Relaxed structures: P213 RhSi(100) on Fm-3m TaN(100)

4 cells of RhSi(100) on 9 of TaN(100), with [001] along [011]; the film is strained by −0.5% and −0.5% in the plane and +0.8% along its normal. The learned potential PET-MAD placed the film on the substrate, for up to three pairs of terminations. DFT then relaxed up to 6 Å on each side of the interface, with the rest of the substrate held and the rest of the film rigid, and the same atoms of each slab alone.

The interface (54 N, 40 Rh, 40 Si and 54 Ta atoms), relaxed in r2SCAN+rVV10:
188
Lattice="9.3095 0 0 0 9.3095 0 0 0 38.4" pbc="T T F"
N 2.826 3.003 7.305
N 5.929 3.003 7.305
N 9.032 3.003 7.305
N 2.826 6.106 7.305
N 5.929 6.106 7.305
N 9.032 6.106 7.305
N 2.826 9.209 7.305
N 5.929 9.209 7.305
N 9.032 9.209 7.305
Ta 1.272 1.448 7.666
Ta 4.376 1.448 7.666
Ta 7.479 1.448 7.666
Ta 1.272 4.551 7.666
Ta 4.376 4.551 7.666
Ta 7.479 4.551 7.666
Ta 1.272 7.654 7.666
Ta 4.376 7.654 7.666
Ta 7.479 7.654 7.666
Ta 2.865 3.025 9.592
Ta 5.969 3.025 9.592
Ta 9.072 3.025 9.592
Ta 2.865 6.128 9.592
Ta 5.969 6.128 9.592
Ta 9.072 6.128 9.592
Ta 2.865 9.231 9.592
Ta 5.969 9.231 9.592
Ta 9.072 9.231 9.592
N 1.314 1.476 9.843
N 4.418 1.476 9.843
N 7.521 1.476 9.843
N 1.314 4.58 9.843
N 4.418 4.58 9.843
N 7.521 4.58 9.843
N 1.314 7.683 9.843
N 4.418 7.683 9.843
N 7.521 7.683 9.843
N 2.802 3.011 11.846
N 5.905 3.011 11.846
N 9.009 3.011 11.846
N 2.802 6.114 11.846
N 5.905 6.114 11.846
N 9.009 6.114 11.846
N 2.802 9.217 11.846
N 5.905 9.217 11.846
N 9.009 9.217 11.846
Ta 1.259 1.462 12.058
Ta 4.362 1.462 12.058
Ta 7.465 1.462 12.058
Ta 1.259 4.565 12.058
Ta 4.362 4.565 12.058
Ta 7.465 4.565 12.058
Ta 1.259 7.668 12.058
Ta 4.362 7.668 12.058
Ta 7.465 7.668 12.058
Ta 9.047 2.797 14.066
Ta 2.864 3.009 14.06
Ta 5.933 3.201 14.115
Ta 5.969 5.961 14.112
Ta 2.658 6.117 14.096
Ta 9.186 6.171 14.136
N 1.333 7.916 14.134
Ta 3.066 9.238 14.057
Ta 5.772 9.176 14.052
Ta 8.992 0.02 14.194
N 1.444 1.356 14.176
N 7.253 1.471 14.182
N 1.202 4.4 14.187
N 7.735 4.549 14.156
N 4.369 7.448 14.225
N 7.471 7.652 14.162
N 4.474 1.613 14.299
N 4.234 4.643 14.275
N 5.99 9.209 16.245
Ta 7.566 1.415 16.332
Ta 1.193 1.489 16.293
N 5.944 2.936 16.325
N 2.808 2.998 16.282
N 9.024 3.107 16.312
Ta 1.312 4.642 16.314
Ta 7.362 4.564 16.26
N 2.857 6.139 16.314
N 5.955 6.204 16.325
Ta 1.265 7.576 16.253
Ta 7.551 7.756 16.323
N 2.752 9.223 16.294
N 8.969 6.077 16.376
Ta 4.367 7.721 16.41
Ta 4.408 1.39 16.528
Ta 4.383 4.558 16.496
N 9.109 9.192 16.481
N 1.319 7.607 18.347
N 1.315 1.506 18.372
N 1.221 4.599 18.413
N 7.54 4.587 18.411
N 7.505 7.724 18.441
N 7.484 1.423 18.494
Ta 8.944 2.928 18.534
Ta 5.785 3.203 18.535
N 4.193 7.543 18.522
Ta 2.871 9.228 18.5
Ta 5.919 9.296 18.523
N 3.989 4.574 18.572
Ta 5.761 5.953 18.562
Ta 8.967 6.186 18.64
N 4.173 1.646 18.662
Ta 9.132 9.25 19.116
Ta 2.641 3.043 19.252
Ta 2.689 6.112 19.271
Rh 5.074 2.106 20.909
Rh 0.385 2.192 21.021
Si 5.925 4.508 20.981
Rh 0.371 6.814 21.024
Rh 5.07 6.832 21.025
Si 1.246 4.501 21.099
Si 1.4 9.185 21.09
Si 6.02 9.15 21.112
Si 7.366 2.132 21.7
Si 7.372 6.752 21.735
Si 2.729 2.129 21.773
Si 2.747 6.838 21.817
Rh 3.613 4.505 21.868
Rh 8.244 4.486 21.89
Rh 3.654 9.195 21.917
Rh 8.307 9.198 21.891
Si 5.075 1.265 23.341
Rh 1.289 3.547 23.346
Rh 5.94 3.539 23.284
Si 5.068 5.902 23.318
Rh 1.303 8.217 23.329
Rh 5.963 8.211 23.342
Si 0.391 1.26 23.379
Si 0.394 5.899 23.355
Rh 7.355 1.23 24.245
Si 3.603 3.592 24.175
Si 8.235 3.573 24.173
Rh 2.716 5.89 24.22
Rh 7.351 5.878 24.228
Si 3.615 8.24 24.195
Si 8.262 8.226 24.192
Rh 2.699 1.239 24.256
Rh 0.383 2.139 25.679
Rh 5.046 2.147 25.662
Si 1.273 4.446 25.696
Si 5.929 4.437 25.68
Rh 0.392 6.788 25.67
Rh 5.042 6.785 25.664
Si 1.268 9.098 25.695
Si 5.927 9.096 25.695
Si 2.736 2.113 26.547
Si 7.391 2.113 26.547
Si 2.736 6.767 26.547
Si 7.391 6.767 26.547
Rh 3.623 4.454 26.56
Rh 8.278 4.454 26.56
Rh 3.623 9.108 26.56
Rh 8.278 9.108 26.56
Si 0.412 1.253 28.032
Si 5.067 1.253 28.032
Rh 1.29 3.573 27.999
Rh 5.945 3.573 27.999
Si 0.412 5.907 28.032
Si 5.067 5.907 28.032
Rh 1.29 8.228 27.999
Rh 5.945 8.228 27.999
Rh 2.726 1.25 28.845
Rh 7.38 1.25 28.845
Rh 2.726 5.905 28.845
Rh 7.38 5.905 28.845
Si 3.599 3.578 28.9
Si 8.254 3.578 28.9
Si 3.599 8.232 28.9
Si 8.254 8.232 28.9
Rh 0.435 2.12 30.315
Rh 5.089 2.12 30.315
Rh 0.435 6.774 30.315
Rh 5.089 6.774 30.315
Si 1.26 4.418 30.459
Si 5.914 4.418 30.459
Si 1.26 9.072 30.459
Si 5.914 9.072 30.459
Si 2.755 2.182 31.127
Si 7.41 2.182 31.127
Rh 3.56 4.466 31.114
Rh 8.214 4.466 31.114
Si 2.755 6.837 31.127
Si 7.41 6.837 31.127
Rh 3.56 9.121 31.114
Rh 8.214 9.121 31.114

The strained slab of P213 RhSi(100) alone (40 Rh and 40 Si atoms), relaxed in r2SCAN+rVV10:
80
Lattice="9.3095 0 0 0 9.3095 0 0 0 23.04" pbc="T T F"
Rh 0.613 2.215 6.489
Rh 5.268 2.215 6.489
Si 1.398 4.601 6.533
Si 6.053 4.601 6.533
Rh 0.613 6.87 6.489
Rh 5.268 6.87 6.489
Si 1.398 9.255 6.533
Si 6.053 9.255 6.533
Si 2.93 2.178 7.159
Si 7.585 2.178 7.159
Si 2.93 6.832 7.159
Si 7.585 6.832 7.159
Rh 3.732 4.53 7.303
Rh 8.387 4.53 7.303
Rh 3.732 9.185 7.303
Rh 8.387 9.185 7.303
Si 0.553 1.336 8.731
Si 5.208 1.336 8.731
Si 0.553 5.991 8.731
Si 5.208 5.991 8.731
Rh 1.447 3.649 8.764
Rh 6.101 3.649 8.764
Rh 1.447 8.304 8.764
Rh 6.101 8.304 8.764
Rh 2.864 1.316 9.621
Rh 7.518 1.316 9.621
Si 3.754 3.655 9.596
Si 8.409 3.655 9.596
Rh 2.864 5.971 9.621
Rh 7.518 5.971 9.621
Si 3.754 8.31 9.596
Si 8.409 8.31 9.596
Rh 0.543 2.19 11.076
Rh 5.197 2.19 11.076
Si 1.425 4.506 11.094
Si 6.08 4.506 11.094
Rh 0.543 6.845 11.076
Rh 5.197 6.845 11.076
Si 1.425 9.16 11.094
Si 6.08 9.16 11.094
Si 2.885 2.178 11.946
Si 7.54 2.178 11.946
Si 2.885 6.832 11.946
Si 7.54 6.832 11.946
Rh 3.772 4.518 11.959
Rh 8.427 4.518 11.959
Rh 3.772 9.173 11.959
Rh 8.427 9.173 11.959
Si 0.561 1.317 13.431
Si 5.215 1.317 13.431
Rh 1.438 3.638 13.399
Rh 6.093 3.638 13.399
Si 0.561 5.972 13.431
Si 5.215 5.972 13.431
Rh 1.438 8.293 13.399
Rh 6.093 8.293 13.399
Rh 2.874 1.315 14.244
Rh 7.529 1.315 14.244
Rh 2.874 5.97 14.244
Rh 7.529 5.97 14.244
Si 3.748 3.643 14.299
Si 8.403 3.643 14.299
Si 3.748 8.297 14.299
Si 8.403 8.297 14.299
Rh 0.583 2.185 15.715
Rh 5.238 2.185 15.715
Rh 0.583 6.839 15.715
Rh 5.238 6.839 15.715
Si 1.408 4.482 15.859
Si 6.063 4.482 15.859
Si 1.408 9.137 15.859
Si 6.063 9.137 15.859
Si 2.904 2.247 16.527
Si 7.558 2.247 16.527
Rh 3.708 4.531 16.514
Rh 8.363 4.531 16.514
Si 2.904 6.902 16.527
Si 7.558 6.902 16.527
Rh 3.708 9.185 16.514
Rh 8.363 9.185 16.514
